Relaxed structures from a DFT study of N at the asymmetric 52.2° grain boundary (3 -4 0)/(2 -11 10) (Σ75) in CsCl-type RuAl

They can include metastable forms and reference structures, such as a clean host or a free molecule. Learned potentials proposed many of the starting structures, and made any amorphous part.

A form of the boundary (Al155N8Ru155), relaxed in r2SCAN:
318
Lattice="8.9491 0 -0.0049 -2.983 14.9152 0.0154 2.1742 -0.8595 31.8097" pbc="T T T"
Al 0.005 5.367 0.267
Al 2.977 5.364 0.26
Al 5.969 5.361 0.256
Ru 1.485 3.276 0.589
Ru 4.468 3.284 0.593
Ru 7.465 3.279 0.595
Al -0.011 1.189 0.901
Al 2.982 1.196 0.909
Al 5.964 1.199 0.901
Ru -1.494 14.018 1.191
Ru 1.492 14.019 1.185
Ru 4.464 14.017 1.19
Al 0 11.926 1.47
Al 2.992 11.931 1.501
Al 5.955 11.936 1.507
Ru -1.495 9.848 1.824
Ru 1.502 9.85 1.824
Ru 4.481 9.847 1.831
Al 0.005 7.756 2.088
Al 3.004 7.755 2.089
Al 5.97 7.754 2.091
Ru 1.505 5.661 2.347
Ru 4.483 5.654 2.34
Ru 7.459 5.656 2.347
Al -0.001 3.572 2.693
Al 2.968 3.568 2.682
Al 5.966 3.575 2.687
Ru 1.471 1.478 2.988
Ru 4.474 1.496 2.995
Ru 7.431 1.483 3.005
Al 0.01 14.327 3.273
Al 2.961 14.316 3.288
Al 5.924 14.313 3.273
Ru -1.478 12.231 3.561
Ru 1.471 12.223 3.561
Ru 4.463 12.233 3.612
Al 0.003 10.149 3.928
Al 3.014 10.159 3.957
Al 5.968 10.158 3.951
Ru 1.523 8.077 4.153
Ru 4.506 8.062 4.195
Ru 7.471 8.067 4.171
Al 5.966 5.945 4.409
Al 0.024 5.954 4.377
Al 3.029 5.953 4.401
Ru 1.486 3.872 4.788
Ru 4.457 3.869 4.762
Ru 7.446 3.864 4.789
Al -0.041 1.806 5.077
Al 2.955 1.816 5.064
Al 5.927 1.817 5.145
Ru -1.535 14.642 5.314
Ru 4.412 14.625 5.421
Ru 1.459 14.658 5.403
Al 0.012 12.532 5.645
Al 2.847 12.543 5.605
Al 6.056 12.514 5.595
Ru 1.502 10.456 6.048
Ru -1.468 10.445 6.06
Ru 4.518 10.483 6.148
Al 0.058 8.382 6.231
Al 3.051 8.387 6.244
Al 6.025 8.368 6.301
Ru 1.56 6.287 6.448
Ru 7.518 6.259 6.435
Ru 4.539 6.238 6.546
Al 0.017 4.243 6.806
Al 5.918 4.167 6.807
Al 2.966 4.209 6.85
Al 8.932 -0.047 7.293
Al 2.858 0.071 7.253
Ru 1.407 2.178 7.311
Ru 4.322 2.174 7.315
Ru 7.436 2.217 7.358
Al 5.861 0.113 7.467
Ru 4.456 12.784 7.562
Ru -1.478 12.908 7.796
Ru 1.383 12.834 7.994
Al 0.002 10.664 8.111
Al 2.939 10.796 8.102
Al 6.085 10.716 8.295
Al 6.13 6.409 8.431
Al 0.148 6.507 8.363
Al 3.047 6.459 8.417
Ru 7.629 8.489 8.405
Ru 1.664 8.635 8.447
N 8.901 1.635 8.538
Ru 4.634 8.556 8.543
N -1.385 10.383 9.523
Al 3.692 -0.168 9.636
Ru 1.193 0.459 9.578
Ru 5.264 1.763 9.643
N 3.154 9.294 9.613
Ru 5.685 13.249 9.552
Ru 3.228 13.803 9.64
Al 2.783 2.62 9.684
N 2.213 12.038 9.745
Ru 0.171 3.185 9.768
Ru 4.206 4.727 9.836
Al 7.577 1.075 9.915
Al 6.64 3.87 10.088
Al 1.55 5.328 10.412
Ru 7.842 6.094 10.388
Ru 2.946 7.534 10.635
Al 0.402 8.093 10.698
Al 5.373 6.814 10.789
Ru 6.87 8.849 10.822
Ru 2.014 10.234 10.903
Al 4.552 9.562 11.111
Al -0.456 10.865 11.149
Ru 6.053 11.604 11.23
Ru 1.152 12.874 11.237
Al 3.669 12.26 11.514
Al -1.309 13.703 11.559
Ru 3.123 0.88 11.736
Ru 5.14 14.387 11.726
Al 5.59 0.205 11.786
Al 0.635 1.603 11.925
Ru 7.102 2.266 12.023
Al 4.615 2.97 11.961
Ru 2.128 3.626 12.067
Al 8.569 4.349 12.258
Ru 6.055 5.02 12.401
Al 3.552 5.712 12.481
Ru 1.057 6.46 12.592
Al 7.496 7.164 12.746
Ru 4.999 7.856 12.927
Al 2.523 8.547 12.987
Ru 0.071 9.231 12.967
Al 6.551 9.912 13.219
Ru 4.044 10.62 13.284
Al 1.567 11.313 13.345
Ru -0.886 12.021 13.377
Al 5.585 12.692 13.592
Ru 3.072 13.415 13.636
Al 0.605 14.117 13.687
Ru 1.102 -0.101 13.81
Al 7.55 0.602 13.982
Ru 5.068 1.301 13.987
Al 2.589 1.977 14.056
Ru 9.062 2.68 14.187
Al 6.574 3.363 14.306
Ru 4.076 4.041 14.334
Al 1.597 4.74 14.429
Ru 8.054 5.45 14.587
Al 5.56 6.119 14.712
Ru 3.058 6.838 14.805
Al 0.567 7.559 14.903
Ru 7.04 8.232 15.056
Al 4.537 8.955 15.198
Ru 2.054 9.636 15.229
Al -0.423 10.325 15.309
Ru 6.046 11.021 15.459
Al 3.554 11.719 15.55
Ru 1.071 12.411 15.592
Al -1.403 13.104 15.697
Ru 5.053 13.798 15.836
Al 5.553 -0.415 15.906
Ru 3.07 0.287 15.976
Al 9.526 0.981 16.114
Ru 7.052 1.674 16.219
Al 4.569 2.366 16.262
Ru 2.077 3.064 16.352
Al 8.546 3.76 16.503
Ru 6.069 4.449 16.583
Al 3.586 5.13 16.614
Ru 1.082 5.853 16.756
Al 7.556 6.526 16.909
Ru 5.065 7.247 17.007
Al 2.563 7.966 17.1
Ru 0.068 8.634 17.224
Al 6.526 9.345 17.383
Ru 4.047 10.044 17.477
Al 1.549 10.722 17.506
Ru -0.939 11.404 17.625
Al 5.534 12.108 17.755
Ru 3.055 12.784 17.825
Al 0.572 13.483 17.83
Ru 7.021 14.186 18.002
Al 7.518 -0.032 18.125
Ru 5.05 0.67 18.176
Al 2.538 1.393 18.219
Ru 9.008 2.064 18.435
Al 6.556 2.772 18.466
Ru 4.079 3.465 18.528
Al 1.572 4.173 18.593
Ru 8.052 4.854 18.844
Al 5.6 5.538 18.825
Ru 3.124 6.229 18.885
Al 0.626 6.921 19.066
Ru 7.065 7.625 19.219
Al 4.571 8.373 19.33
Ru 2.068 9.065 19.41
Al -0.446 9.736 19.554
Ru 5.995 10.459 19.745
Ru 1.021 11.819 19.789
Al 3.508 11.115 19.85
Al 7.488 12.482 19.886
Al 2.533 13.88 20.025
Ru 2.983 -0.302 20.086
Ru 5 13.205 20.075
Al 9.432 0.382 20.253
Al 4.454 1.825 20.298
Ru 6.971 1.211 20.574
Ru 2.07 2.481 20.581
Al 8.579 3.219 20.662
Al 3.57 4.523 20.701
Ru 6.109 3.85 20.909
Ru 1.253 5.236 20.99
Al 2.749 7.271 21.022
Al 7.721 5.992 21.114
Ru 5.176 6.551 21.177
Ru 0.281 7.991 21.424
Al 6.573 8.757 21.4
Al 1.483 10.215 21.723
Al 0.546 13.01 21.897
Ru 3.917 9.358 21.976
Ru 7.952 10.9 22.043
N 5.91 2.047 22.066
Al 5.339 11.465 22.128
Ru 4.895 0.282 22.171
N 4.969 4.791 22.198
Ru 2.859 12.321 22.168
Ru 6.93 13.626 22.234
Al 4.431 14.252 22.176
Ru 2.438 0.836 22.26
N 9.508 3.702 22.288
Ru 3.489 5.528 23.269
N -0.778 12.45 23.274
Ru 6.459 5.45 23.365
Ru 0.494 5.596 23.407
Al 5.075 7.626 23.395
Al 7.975 7.578 23.449
Al 1.993 7.676 23.381
Al 2.038 3.369 23.516
Al 5.184 3.288 23.71
Al 8.12 3.421 23.701
Ru 6.74 1.251 23.818
Ru 9.601 1.177 24.015
Ru 3.667 1.301 24.249
Al 2.262 13.972 24.345
Ru 0.687 11.867 24.454
Ru 3.801 11.911 24.497
Ru 6.716 11.907 24.501
Al -0.809 14.132 24.519
Al 5.265 14.014 24.558
Al 8.105 9.842 25.006
Al 2.205 9.918 25.004
Al 5.157 9.876 24.961
Ru 3.583 7.847 25.266
Ru 0.605 7.826 25.376
Ru 6.563 7.798 25.364
Al 2.098 5.717 25.511
Al 5.072 5.697 25.568
Al 8.065 5.703 25.58
Ru 3.605 3.602 25.664
Ru 6.62 3.629 25.763
Ru 9.591 3.64 25.751
Al 5.276 1.542 26.207
Al 2.066 1.571 26.216
Al 8.111 1.553 26.167
Ru 6.664 -0.573 26.408
Ru 3.711 -0.54 26.391
Ru 9.658 -0.557 26.498
Al 2.196 12.268 26.667
Al 5.167 12.269 26.748
Al 8.164 12.279 26.734
Ru 0.677 10.221 27.023
Ru 3.666 10.216 27.05
Ru 6.637 10.213 27.023
Al 2.157 8.14 27.402
Al 5.094 8.132 27.411
Al 8.099 8.131 27.434
Ru 0.652 6.018 27.641
Ru 3.617 6.022 27.617
Ru 6.6 6.008 27.658
Al 2.155 3.927 27.861
Al 5.109 3.926 27.855
Al 8.12 3.936 27.883
Ru 3.66 1.852 28.2
Ru 6.651 1.861 28.25
Ru 9.601 1.854 28.25
Al 2.199 -0.228 28.539
Al 5.162 -0.231 28.524
Al 8.113 -0.242 28.538
Ru 0.692 12.602 28.806
Ru 3.648 12.589 28.817
Ru 6.652 12.607 28.824
Al 2.157 10.51 29.125
Al 5.155 10.517 29.13
Al 8.124 10.513 29.118
Ru 0.664 8.429 29.465
Ru 3.639 8.43 29.472
Ru 6.618 8.424 29.464
Al 2.152 6.331 29.72
Al 5.119 6.33 29.722
Al 8.118 6.329 29.724
Ru 3.641 4.238 29.98
Ru 6.621 4.235 29.988
Ru 9.618 4.237 29.987
Al 2.168 2.149 30.305
Al 5.131 2.154 30.311
Al 8.123 2.159 30.342
Ru 3.659 0.068 30.622
Ru 6.631 0.066 30.627
Ru 9.617 0.067 30.621
Al 2.159 12.886 30.911
Al 5.141 12.889 30.902
Al 8.134 12.896 30.911
Ru 0.658 10.805 31.216
Ru 3.655 10.801 31.219
Ru 6.638 10.809 31.223
Al 8.118 8.718 31.545
Al 2.154 8.724 31.556
Al 5.146 8.721 31.552
Ru 0.683 6.598 31.81
Ru 3.665 6.602 31.811
Ru 6.632 6.624 31.81

A form of the boundary (Al155N8Ru155), relaxed in r2SCAN:
318
Lattice="8.9491 0 0.003 -2.983 14.9152 -0.0151 1.8857 -1.5633 31.7805" pbc="T T T"
Ru 4.486 7.424 -0.008
Ru -1.492 7.458 0
Ru 1.491 7.461 0.006
Al 0.005 5.369 0.285
Al 2.976 5.365 0.267
Al 5.97 5.364 0.274
Ru 1.488 3.281 0.618
Ru 4.468 3.287 0.625
Ru 7.462 3.286 0.623
Al -0.003 1.194 0.911
Al 2.977 1.198 0.917
Al 5.962 1.198 0.914
Ru -1.494 14.018 1.178
Ru 1.487 14.017 1.173
Ru 4.47 14.019 1.183
Al -0.009 11.923 1.448
Al 2.988 11.931 1.478
Al 5.965 11.932 1.469
Ru -1.497 9.84 1.804
Ru 1.493 9.848 1.801
Ru 4.491 9.847 1.809
Al 5.964 7.749 2.094
Al 0.007 7.757 2.094
Al 3.007 7.76 2.09
Ru 4.475 5.649 2.348
Ru 1.51 5.661 2.36
Ru 7.459 5.656 2.359
Al 0.004 3.582 2.736
Al 2.95 3.575 2.736
Al 5.974 3.584 2.734
Ru 1.474 1.49 3.011
Ru 4.464 1.507 3.015
Ru 7.439 1.505 3.006
Al 2.959 14.33 3.248
Al 0 14.326 3.257
Al 5.947 14.319 3.262
Ru 1.454 12.215 3.537
Ru -1.489 12.228 3.552
Ru 4.489 12.221 3.568
Al -0.017 10.142 3.906
Al 5.982 10.15 3.939
Al 3.011 10.153 3.883
Ru 1.529 8.092 4.163
Ru 4.503 8.07 4.205
Ru 7.465 8.061 4.168
Al 5.947 5.94 4.396
Al 0.028 5.966 4.362
Al 3.032 5.953 4.408
Ru 4.448 3.861 4.807
Ru 1.455 3.882 4.897
Ru 7.465 3.883 4.868
Al -0.031 1.801 5.106
Al 2.943 1.822 5.132
Al 5.919 1.826 5.149
Ru 7.416 -0.246 5.343
Ru -1.506 14.628 5.333
Ru 4.423 -0.256 5.376
Al 2.916 12.643 5.425
Al -0.06 12.514 5.626
Al 6.052 12.488 5.612
Ru 1.568 10.442 6.03
Ru -1.477 10.421 6.074
Ru 4.461 10.414 6.134
Al 0.069 8.39 6.211
Al 3.048 8.291 6.274
Al 6.017 8.354 6.317
Ru 1.542 6.27 6.424
Ru 7.518 6.27 6.398
Ru 4.554 6.202 6.543
Al 2.959 4.146 6.918
Al 5.935 4.153 6.874
Al -0.009 4.246 7.103
N 2.962 11.371 7.137
Al 8.937 -0.182 7.264
Al 2.911 0.04 7.339
Al 5.886 0.061 7.412
Ru 1.337 2.062 7.373
Ru 7.405 2.137 7.364
Ru 4.358 2.171 7.391
Ru 4.386 12.799 7.464
Ru 1.481 12.771 7.655
Ru -1.474 12.812 7.932
Al 0.067 10.695 8.108
Al 6.025 10.625 8.296
Al 3.041 6.362 8.4
Al 6.21 6.447 8.424
Al 0.117 6.58 8.351
Ru -1.294 8.598 8.426
N 8.793 1.373 8.546
Ru 1.657 8.612 8.487
Ru 4.591 8.399 8.572
Ru 3.343 10.885 8.971
N 0.262 4.833 9.057
Ru 1.09 0.255 9.62
Al 5.519 13.045 9.551
Ru 2.941 13.605 9.626
Ru 4.993 1.312 9.663
Al 2.651 2.323 9.674
Ru 4.069 4.407 9.734
N 3.069 9.073 9.727
Al 0.403 13.971 9.655
Al 7.387 0.692 9.84
Ru -0.021 2.945 9.75
Al 6.389 3.414 9.911
Ru 7.727 5.605 10.347
Al 1.617 5.008 10.356
Ru 2.862 7.2 10.65
Ru 6.797 8.434 10.718
Al 5.258 6.433 10.759
Al 0.318 7.787 10.768
Ru 1.856 9.893 11.063
Ru 5.945 11.201 11.111
Al 4.501 9.195 11.157
Al -0.628 10.455 11.157
Al 3.549 11.951 11.427
Ru 1.058 12.424 11.414
Al -1.46 13.299 11.549
Ru 2.992 0.508 11.687
Ru 5.03 14.045 11.682
Al 5.464 -0.21 11.821
Al 0.496 1.233 11.935
Ru 6.957 1.922 11.938
Al 4.471 2.589 11.95
Ru 2.006 3.269 12.044
Al 8.457 3.975 12.288
Ru 5.935 4.633 12.323
Al 3.439 5.355 12.476
Ru 0.941 6.073 12.551
Al 7.375 6.768 12.695
Ru 4.875 7.474 12.919
Al 2.385 8.181 12.993
Ru -0.095 8.837 13.018
Al 6.41 9.561 13.148
Ru 3.91 10.26 13.271
Al 1.423 10.916 13.434
Ru -1.039 11.637 13.399
Al 5.452 12.308 13.518
Ru 2.956 13.022 13.651
Al 0.478 13.722 13.652
Ru 0.988 -0.496 13.813
Al 7.431 0.22 13.902
Ru 4.944 0.914 13.975
Al 2.468 1.589 14.029
Ru 8.938 2.298 14.157
Al 6.444 2.983 14.26
Ru 3.943 3.665 14.307
Al 1.468 4.37 14.427
Ru 7.922 5.077 14.566
Al 5.433 5.733 14.67
Ru 2.933 6.462 14.799
Al 0.439 7.156 14.893
Ru 6.895 7.853 15.018
Al 4.405 8.585 15.177
Ru 1.92 9.245 15.247
Al -0.567 9.943 15.322
Ru 5.906 10.647 15.438
Al 3.424 11.327 15.551
Ru 0.93 12.041 15.623
Al -1.541 12.714 15.7
Ru 4.922 13.422 15.805
Al 2.44 14.118 15.874
Ru 2.94 -0.1 15.973
Al 9.403 0.608 16.079
Ru 6.932 1.281 16.155
Al 4.439 1.994 16.227
Ru 1.956 2.675 16.34
Al 8.43 3.378 16.456
Ru 5.942 4.077 16.531
Al 3.457 4.737 16.601
Ru 0.967 5.469 16.76
Al 7.423 6.165 16.885
Ru 4.929 6.86 16.979
Al 2.429 7.589 17.108
Ru -0.059 8.245 17.213
Al 6.394 8.952 17.352
Ru 3.92 9.657 17.472
Al 1.418 10.339 17.519
Ru -1.076 11.024 17.621
Al 5.394 11.733 17.749
Ru 2.918 12.408 17.804
Al 0.431 13.102 17.876
Ru 6.875 13.818 17.965
Al 7.384 -0.4 18.127
Ru 4.906 0.299 18.127
Al 2.41 1.013 18.26
Al 6.44 2.405 18.345
Ru 8.902 1.684 18.379
Ru 3.953 3.062 18.507
Al 1.453 3.761 18.631
Ru 7.957 4.485 18.76
Al 5.478 5.14 18.785
Ru 2.987 5.848 18.86
Al 0.488 6.553 19.083
Ru 6.921 7.249 19.228
Al 4.424 7.967 19.302
Ru 1.928 8.689 19.455
Al -0.594 9.346 19.491
Ru 5.856 10.053 19.735
Al 3.391 10.733 19.828
Ru 0.905 11.4 19.841
Al 7.367 12.089 19.843
Al 2.398 13.532 19.957
Ru 2.832 -0.723 20.096
Ru 4.871 12.814 20.092
Al 9.322 0.022 20.229
Ru 6.804 0.897 20.364
Al 4.314 1.37 20.352
Al 8.49 2.867 20.621
Al 3.361 4.127 20.621
Ru 1.917 2.121 20.667
Ru 6.006 3.428 20.715
Al 7.544 5.535 21.011
Al 2.605 6.889 21.019
Ru 1.066 4.887 21.06
Ru 5 6.121 21.128
Ru 0.135 7.717 21.431
Al 6.245 8.314 21.423
Al 1.473 9.908 21.868
Al 0.475 12.63 21.939
Ru 3.793 8.915 22.045
Ru 7.884 10.377 22.028
Al 7.46 -0.649 22.123
N 4.793 4.249 22.051
Al 5.211 10.999 22.105
Ru 2.869 12.01 22.115
Ru 4.921 -0.284 22.152
Al 2.344 0.277 22.227
Ru 6.773 13.067 22.158
N 7.6 8.489 22.721
Ru 4.52 2.437 22.808
Ru 3.271 4.923 23.207
N -0.93 11.948 23.232
Ru 6.206 4.71 23.291
Ru 9.156 4.724 23.353
Al 7.745 6.742 23.427
Al 1.652 6.875 23.354
Al 4.821 6.96 23.379
Al 1.838 2.696 23.482
Al 7.795 2.626 23.671
Ru 9.337 0.51 23.846
Ru 6.382 0.551 24.124
Ru 3.477 0.523 24.314
Ru 0.458 11.185 24.414
Ru 3.504 11.151 24.387
Ru 6.525 11.26 24.405
Al 1.977 13.261 24.366
Al 4.952 13.282 24.439
Al -1.075 13.504 24.514
N 4.9 1.951 24.642
Al 7.872 9.075 24.676
Al 1.928 9.169 24.905
Al 4.903 9.175 24.861
Ru 3.308 7.12 25.235
Ru 0.345 7.052 25.38
Ru 6.32 7.052 25.355
Al 1.846 4.968 25.461
Al 4.814 5.03 25.504
Ru 3.402 2.908 25.644
Al 7.793 4.932 25.567
Ru 6.295 2.88 25.749
Ru 9.339 2.901 25.704
Al 1.811 0.834 26.167
Al 7.922 0.808 26.152
Al 4.946 0.679 26.354
Ru 0.446 13.568 26.435
Ru 3.439 13.578 26.402
Ru 6.385 13.609 26.431
Al 1.943 11.496 26.63
Al 4.919 11.499 26.647
Al 7.894 11.521 26.673
Ru 0.398 9.439 26.911
Ru 6.408 9.439 26.881
Ru 3.414 9.46 26.971
Al 1.916 7.381 27.382
Al 4.83 7.369 27.371
Al 7.834 7.356 27.417
Ru 6.333 5.23 27.616
Ru 0.398 5.261 27.61
Ru 3.359 5.252 27.573
Al 1.881 3.172 27.84
Al 4.852 3.169 27.896
Al 7.88 3.179 27.873
Ru 3.373 1.101 28.211
Ru 6.408 1.107 28.242
Ru 9.352 1.094 28.226
Al 1.915 -0.998 28.516
Al 4.903 -1.008 28.53
Al 7.863 -1.005 28.521
Ru 0.423 11.817 28.772
Ru 3.399 11.814 28.764
Ru 6.388 11.831 28.767
Al 1.889 9.738 29.044
Al 4.912 9.747 29.042
Al 7.859 9.739 29.043
Ru 0.403 7.666 29.42
Ru 3.387 7.673 29.431
Ru 6.352 7.66 29.418
Al 1.899 5.572 29.685
Al 4.855 5.561 29.689
Al 7.855 5.565 29.685
Ru 3.372 3.475 29.969
Ru 6.369 3.474 29.977
Ru 9.36 3.482 29.975
Al 1.897 1.39 30.309
Al 4.874 1.391 30.301
Al 7.871 1.399 30.33
Ru 3.393 -0.698 30.596
Ru 6.375 -0.695 30.605
Ru 9.356 -0.696 30.601
Al 1.9 12.123 30.865
Al 4.886 12.124 30.861
Al 7.865 12.128 30.868
Ru 0.4 10.036 31.155
Ru 3.394 10.035 31.154
Ru 6.375 10.041 31.161
Al 1.893 7.957 31.505
Al 4.887 7.957 31.511
Al 7.857 7.952 31.493

The guest in the perfect crystal (Al72NRu72), relaxed in r2SCAN:
145
Lattice="13.3405 0 0 -6.6703 11.9321 0 -2.6681 5.9661 12.0065" pbc="T T T"
Ru -0.004 2.984 0.008
Ru 6.671 2.986 0.002
Al 4.668 1.484 0.665
Al 11.328 1.453 0.664
Al -2.013 4.517 0.662
Al 4.667 4.485 0.667
Al -2.012 7.474 0.659
Al 4.686 7.474 0.659
Al -1.984 10.427 0.657
Al 4.659 10.428 0.66
Ru 2.659 2.984 1.339
Ru 9.358 2.985 1.345
Ru 2.698 6.01 1.322
Ru 9.326 5.974 1.336
Ru -4.004 8.945 1.33
Ru 2.668 8.956 1.329
Ru -3.969 11.891 1.323
Ru 2.657 11.928 1.335
Al 0.664 1.161 2.002
Al 7.333 1.504 2
N 0.663 2.985 2.001
Al 7.333 4.465 2.003
Al 0.661 4.809 2.001
Al 0.662 7.506 2.001
Al 7.332 7.462 2.001
Al 0.663 10.44 2.001
Al 7.333 10.395 2.001
Ru -1.334 2.985 2.664
Ru 5.307 2.985 2.658
Ru -1.376 6.011 2.68
Ru 5.339 5.974 2.667
Ru 5.328 8.945 2.674
Ru -1.342 8.956 2.673
Ru -1.331 11.927 2.667
Ru 5.297 11.891 2.68
Al 3.337 4.517 3.339
Al 9.997 4.485 3.338
Al -3.361 7.475 3.345
Al 3.336 7.473 3.342
Al -3.333 10.427 3.343
Al 3.309 10.427 3.344
Al -3.332 13.385 3.34
Al 3.328 13.417 3.336
Ru 1.329 2.985 3.995
Ru 7.995 2.984 4
Ru 1.339 6.012 4.037
Ru 7.993 5.964 4.005
Ru 7.996 8.943 4.014
Ru 1.327 8.958 4.013
Ru -5.33 11.89 4.039
Ru 1.323 11.938 4.004
Al -0.676 4.516 4.676
Al 5.99 4.471 4.667
Al -0.679 7.475 4.683
Al 5.997 7.459 4.675
Al -0.673 10.441 4.675
Al 5.992 10.427 4.683
Al -0.681 13.431 4.666
Al 5.996 13.385 4.676
Ru 3.973 2.986 5.321
Ru 10.683 2.983 5.313
Ru -2.679 5.977 5.342
Ru 3.999 5.978 5.343
Ru -2.672 8.95 5.348
Ru 3.997 8.951 5.346
Ru -2.67 11.923 5.345
Ru 3.991 11.924 5.34
Al 1.993 4.489 6.003
Al 8.672 4.469 5.998
Al 2 7.479 6.029
Al 8.663 7.459 6.01
Al -4.669 10.421 6.029
Al 1.992 10.443 6.01
Al -4.676 13.415 6.004
Al 2.001 13.429 5.997
Ru -6.668 14.916 6.641
Ru -0.005 5.979 6.678
Ru 6.666 5.965 6.671
Ru 6.663 8.943 6.682
Ru -0.007 8.958 6.683
Ru -0.005 11.938 6.67
Ru 6.666 11.921 6.679
Ru -0.007 14.917 6.664
Al -2.004 4.47 7.327
Al 4.662 4.476 7.328
Al 4.664 7.46 7.346
Al 4.664 10.438 7.344
Al -2.01 13.434 7.326
Al 4.668 13.424 7.329
Al -2.004 7.467 7.35
Al -2.003 10.437 7.352
Ru 2.663 5.971 8.009
Ru 9.335 5.965 8
Ru -4.005 8.944 8.015
Ru 2.663 8.957 8.017
Ru -4.007 11.934 8.005
Ru 2.664 11.934 8.005
Ru -4.008 14.923 7.994
Ru 2.665 14.91 7.992
Al 0.661 4.469 8.659
Al 7.334 4.475 8.663
Al 0.661 7.465 8.682
Al 7.335 7.46 8.681
Al 0.659 10.444 8.68
Al 7.337 10.434 8.683
Al -6.01 13.43 8.657
Al 0.663 13.429 8.665
Ru -1.338 5.956 9.331
Ru 5.332 5.97 9.338
Ru 5.334 8.95 9.345
Ru -1.338 11.947 9.331
Ru 5.332 11.93 9.34
Ru -1.336 14.924 9.327
Ru 5.334 14.91 9.326
Ru -1.345 8.951 9.368
Al -3.336 7.446 10.006
Al 3.326 7.466 10.011
Al 3.326 10.438 10.012
Al -3.337 10.452 10.005
Al -3.344 13.446 9.98
Al 3.335 13.425 9.999
Al -3.336 16.409 9.999
Al 3.327 16.389 9.98
Ru 1.336 5.958 10.667
Ru 7.999 5.957 10.666
Ru 8.025 8.949 10.688
Ru 1.315 8.953 10.697
Ru -5.343 11.944 10.664
Ru 1.336 11.943 10.669
Ru -5.341 14.917 10.661
Ru 1.331 14.916 10.663
Al -0.667 7.42 11.333
Al 6.007 7.464 11.343
Al 6.008 10.436 11.343
Al -0.668 10.482 11.333
Al -0.665 13.441 11.326
Al 6 13.427 11.334
Al -7.335 16.392 11.326
Al -0.67 16.408 11.334
Ru 4.004 5.972 12.004
Ru 4.005 11.929 12.005
Ru -2.684 11.978 11.971
Ru -2.669 14.924 11.995
Ru 4.001 14.909 11.996
Ru 3.988 17.856 11.972
